Relaxed structures from a DFT study of atomic H adsorbed on TiN(111), with a full layer of NH in the places of the next N

They can include metastable forms and reference structures, such as a clean host or a free molecule. Learned potentials proposed many of the starting structures, and made any amorphous part.

A slab (H13N48O12Ti48), relaxed in rev-vdW-DF2 with the first 48 atoms held:
121
Lattice="10.362 0 0 -5.181 8.9737 0 0 0 27.0378" pbc="T T F"
O 1.727 0 5.007
O 6.908 0 5.007
O -0.863 1.496 5.007
O 4.317 1.496 5.007
O 1.727 2.991 5.007
O 6.908 2.991 5.007
O -0.863 4.487 5.007
O 4.317 4.487 5.007
O -3.454 5.982 5.007
O 1.727 5.982 5.007
O -0.863 7.479 5.007
O 4.317 7.479 5.007
Ti 3.454 0 5.958
Ti 8.635 0 5.958
Ti 0.863 1.496 5.958
Ti 6.045 1.496 5.958
Ti -1.727 2.991 5.958
Ti 3.454 2.991 5.958
Ti 0.863 4.487 5.958
Ti 6.045 4.487 5.958
Ti -1.727 5.982 5.958
Ti 3.454 5.982 5.958
Ti -4.317 7.479 5.958
Ti 0.863 7.479 5.958
N 0 0 7.18
N 5.181 0 7.18
N 2.591 1.496 7.18
N 7.772 1.496 7.18
N 0 2.991 7.18
N 5.181 2.991 7.18
N -2.591 4.487 7.18
N 2.591 4.487 7.18
N 0 5.982 7.18
N 5.181 5.982 7.18
N -2.591 7.479 7.18
N 2.591 7.479 7.18
Ti 1.727 0 8.401
Ti 6.908 0 8.401
Ti -0.863 1.496 8.401
Ti 4.317 1.496 8.401
Ti 1.727 2.991 8.401
Ti 6.908 2.991 8.401
Ti -0.863 4.487 8.401
Ti 4.317 4.487 8.401
Ti -3.454 5.982 8.401
Ti 1.727 5.982 8.401
Ti -0.863 7.479 8.401
Ti 4.317 7.479 8.401
N 3.454 -0.001 9.626
N 8.636 0.002 9.624
N 0.861 1.501 9.623
N 6.044 1.494 9.625
N 3.452 2.992 9.624
N 8.633 2.993 9.624
N 0.864 4.489 9.624
N 6.042 4.482 9.626
N -1.727 5.983 9.627
N 3.457 5.983 9.625
N -4.316 7.478 9.626
N 0.87 7.478 9.626
Ti 7.771 1.495 10.848
Ti 2.592 4.489 10.848
Ti 0.008 0.009 10.852
Ti 2.58 1.495 10.852
Ti -0.006 3.003 10.855
Ti 5.172 2.981 10.861
Ti 7.764 4.49 10.861
Ti 0.002 5.991 10.86
Ti 5.19 5.978 10.855
Ti -2.589 7.479 10.857
Ti 2.607 7.481 10.861
Ti 0.003 8.965 10.854
N 1.726 0.003 12.07
N 6.905 0.001 12.071
N 4.309 1.491 12.069
N 9.497 1.495 12.067
N 1.729 2.993 12.067
N 6.905 2.991 12.07
N -0.86 4.482 12.065
N 4.319 4.489 12.071
N -3.45 5.989 12.079
N 1.728 5.985 12.069
N -0.87 7.478 12.079
N 4.327 7.483 12.069
Ti 3.466 0.063 13.249
Ti 5.991 7.499 13.249
Ti 8.626 0.008 13.305
Ti 0.864 1.5 13.299
Ti 6.051 1.505 13.294
Ti 3.455 3.007 13.305
Ti 8.636 2.987 13.297
Ti 0.869 4.487 13.297
Ti 6.047 4.497 13.308
Ti -1.7 5.936 13.275
Ti 3.447 5.984 13.293
Ti 0.856 7.483 13.306
N -0.001 0.001 14.383
N 2.591 1.498 14.384
N 7.765 1.494 14.39
N 0.001 2.99 14.383
N 5.181 2.995 14.386
N 2.595 4.492 14.39
N 7.775 4.474 14.383
N 0.008 5.973 14.383
N 5.197 6 14.392
N 2.587 7.48 14.386
N -0.024 8.969 14.392
N -2.542 7.388 14.588
H -3.267 7.023 15.219
H -1.857 7.838 15.21
H 5.246 0.091 15.409
H 2.591 1.498 15.408
H 7.771 1.501 15.414
H -0.003 2.983 15.407
H 5.181 2.984 15.41
H -2.573 4.472 15.407
H 2.57 4.484 15.414
H -0.009 5.956 15.406
H 5.057 5.969 15.407
H 2.581 7.467 15.409
H 5.167 8.968 15.407

A slab (H13N48O12Ti48), relaxed in vdW-DF2 with the first 48 atoms held:
121
Lattice="10.6041 0 0 -5.3021 9.1834 0 0 0 27.6696" pbc="T T F"
O 1.768 0 5.124
O 7.069 0 5.124
O -0.883 1.531 5.124
O 4.418 1.531 5.124
O 1.768 3.061 5.124
O 7.069 3.061 5.124
O -0.883 4.592 5.124
O 4.418 4.592 5.124
O -3.535 6.122 5.124
O 1.768 6.122 5.124
O -0.883 7.653 5.124
O 4.418 7.653 5.124
Ti 3.534 0 6.098
Ti 8.837 0 6.098
Ti 0.883 1.531 6.098
Ti 6.186 1.531 6.098
Ti -1.768 3.061 6.098
Ti 3.534 3.061 6.098
Ti 0.883 4.592 6.098
Ti 6.186 4.592 6.098
Ti -1.768 6.122 6.098
Ti 3.534 6.122 6.098
Ti -4.418 7.653 6.098
Ti 0.883 7.653 6.098
N 0 0 7.348
N 5.302 0 7.348
N 2.651 1.531 7.348
N 7.953 1.531 7.348
N 0 3.061 7.348
N 5.302 3.061 7.348
N -2.651 4.592 7.348
N 2.651 4.592 7.348
N 0 6.122 7.348
N 5.302 6.122 7.348
N -2.651 7.653 7.348
N 2.651 7.653 7.348
Ti 1.768 0 8.597
Ti 7.069 0 8.597
Ti -0.883 1.531 8.597
Ti 4.418 1.531 8.597
Ti 1.768 3.061 8.597
Ti 7.069 3.061 8.597
Ti -0.883 4.592 8.597
Ti 4.418 4.592 8.597
Ti -3.535 6.122 8.597
Ti 1.768 6.122 8.597
Ti -0.883 7.653 8.597
Ti 4.418 7.653 8.597
N 8.838 0.002 9.848
N 0.88 1.537 9.846
N 6.186 1.529 9.848
N 3.533 3.062 9.848
N 8.834 3.062 9.848
N 0.884 4.594 9.848
N 3.537 6.122 9.849
N -4.417 7.652 9.85
N 0.892 7.652 9.85
N -1.767 9.182 9.849
N 6.182 4.585 9.85
N -1.767 6.122 9.851
Ti 0.01 0.011 11.106
Ti 2.635 1.53 11.101
Ti 7.952 1.53 11.1
Ti 5.29 3.045 11.117
Ti -0.008 3.076 11.111
Ti 2.653 4.592 11.1
Ti 7.944 4.594 11.114
Ti 0.002 6.132 11.115
Ti 5.313 6.114 11.107
Ti -2.648 7.65 11.107
Ti 2.672 7.656 11.117
Ti 0.006 9.169 11.103
N 4.409 1.523 12.346
N 9.719 1.53 12.347
N 1.769 3.063 12.347
N 7.067 3.06 12.349
N -0.881 4.589 12.347
N 1.768 6.124 12.349
N 4.428 7.658 12.348
N 1.768 0.001 12.351
N 7.067 0.001 12.351
N 4.419 4.594 12.351
N -3.529 6.129 12.36
N -0.892 7.652 12.36
Ti 3.556 0.08 13.54
Ti 8.829 0.009 13.624
Ti 0.885 1.537 13.62
Ti 6.197 1.54 13.611
Ti 3.534 3.081 13.623
Ti 8.837 3.057 13.612
Ti 0.89 4.594 13.614
Ti 6.186 4.601 13.624
Ti -1.738 6.073 13.594
Ti 3.529 6.123 13.61
Ti 0.877 7.661 13.626
Ti 6.123 7.676 13.553
N -0.001 0.003 14.696
N 2.651 1.532 14.696
N 7.948 1.53 14.706
N 0 3.061 14.697
N 5.301 3.064 14.699
N 2.655 4.596 14.706
N 7.954 4.575 14.697
N 0.013 6.113 14.697
N 5.314 6.136 14.7
N 2.649 7.655 14.699
N -0.022 9.18 14.702
N -2.61 7.537 14.939
H -3.288 7.138 15.588
H -1.956 8.029 15.551
H 5.334 0.074 15.718
H 2.663 1.525 15.715
H 7.953 1.536 15.725
H -0.003 3.057 15.716
H 5.302 3.052 15.718
H -2.637 4.575 15.716
H 2.638 4.594 15.725
H -0.008 6.106 15.717
H 5.217 6.123 15.716
H 2.647 7.644 15.719
H -5.296 9.171 15.716

A slab (H13N48O12Ti48), relaxed in RPBE with the first 48 atoms held:
121
Lattice="10.4686 0 0 -5.2343 9.066 0 0 0 27.3159" pbc="T T F"
O 1.745 0 5.059
O 6.979 0 5.059
O -0.872 1.512 5.059
O 4.361 1.512 5.059
O 1.745 3.022 5.059
O 6.979 3.022 5.059
O -0.872 4.533 5.059
O 4.361 4.533 5.059
O -3.489 6.044 5.059
O 1.745 6.044 5.059
O -0.872 7.555 5.059
O 4.361 7.555 5.059
Ti 3.489 0 6.02
Ti 8.724 0 6.02
Ti 0.872 1.512 6.02
Ti 6.107 1.512 6.02
Ti -1.745 3.022 6.02
Ti 3.489 3.022 6.02
Ti 0.872 4.533 6.02
Ti 6.107 4.533 6.02
Ti -1.745 6.044 6.02
Ti 3.489 6.044 6.02
Ti -4.361 7.555 6.02
Ti 0.872 7.555 6.02
N 0 0 7.254
N 5.234 0 7.254
N 2.617 1.512 7.254
N 7.852 1.512 7.254
N 0 3.022 7.254
N 5.234 3.022 7.254
N -2.617 4.533 7.254
N 2.617 4.533 7.254
N 0 6.044 7.254
N 5.234 6.044 7.254
N -2.617 7.555 7.254
N 2.617 7.555 7.254
Ti 1.745 0 8.487
Ti 6.979 0 8.487
Ti -0.872 1.512 8.487
Ti 4.361 1.512 8.487
Ti 1.745 3.022 8.487
Ti 6.979 3.022 8.487
Ti -0.872 4.533 8.487
Ti 4.361 4.533 8.487
Ti -3.489 6.044 8.487
Ti 1.745 6.044 8.487
Ti -0.872 7.555 8.487
Ti 4.361 7.555 8.487
N 8.725 0.002 9.723
N 0.869 1.517 9.722
N 6.107 1.51 9.724
N 3.488 3.023 9.723
N 8.721 3.024 9.724
N 0.873 4.536 9.724
N 6.104 4.527 9.725
N -1.744 6.044 9.727
N 3.492 6.044 9.724
N -4.36 7.555 9.725
N 0.88 7.555 9.726
N -1.744 9.065 9.725
Ti 0.009 0.01 10.965
Ti 2.605 1.511 10.964
Ti 7.851 1.511 10.961
Ti -0.007 3.036 10.969
Ti 5.224 3.009 10.975
Ti 2.619 4.534 10.961
Ti 7.844 4.537 10.975
Ti 5.245 6.038 10.967
Ti 0.002 6.053 10.975
Ti -2.615 7.555 10.971
Ti 2.637 7.559 10.975
Ti 0.005 9.055 10.966
N 1.745 0.002 12.195
N 6.977 0.002 12.194
N -0.874 1.511 12.191
N 4.354 1.506 12.192
N 1.747 3.024 12.191
N 6.977 3.022 12.193
N -0.869 4.53 12.191
N 4.363 4.536 12.195
N 1.747 6.047 12.193
N -3.484 6.052 12.204
N -0.879 7.555 12.204
N 4.372 7.561 12.193
Ti 8.715 0.01 13.444
Ti 3.508 0.073 13.378
Ti 0.874 1.516 13.438
Ti 6.116 1.522 13.432
Ti -1.743 3.019 13.435
Ti 3.492 3.041 13.443
Ti 0.88 4.534 13.435
Ti 6.109 4.544 13.445
Ti -1.715 5.996 13.419
Ti 3.483 6.046 13.431
Ti 0.867 7.562 13.444
Ti 6.045 7.577 13.381
N -0.001 0.001 14.523
N 2.619 1.513 14.523
N 7.846 1.51 14.531
N 0.002 3.02 14.523
N 5.235 3.027 14.526
N 2.623 4.538 14.531
N 7.855 4.517 14.524
N 0.013 6.034 14.523
N 5.249 6.061 14.531
N 2.614 7.558 14.526
N -0.023 9.063 14.531
N -2.562 7.45 14.756
H -3.282 7.089 15.388
H -1.894 7.92 15.373
H 5.289 0.085 15.546
H 2.622 1.512 15.544
H -0.002 3.014 15.544
H 5.235 3.016 15.547
H -2.603 4.517 15.544
H -0.004 6.022 15.544
H 5.128 6.037 15.545
H 2.611 7.545 15.547
H 5.228 9.057 15.544
H 7.851 1.517 15.552
H 2.602 4.532 15.552
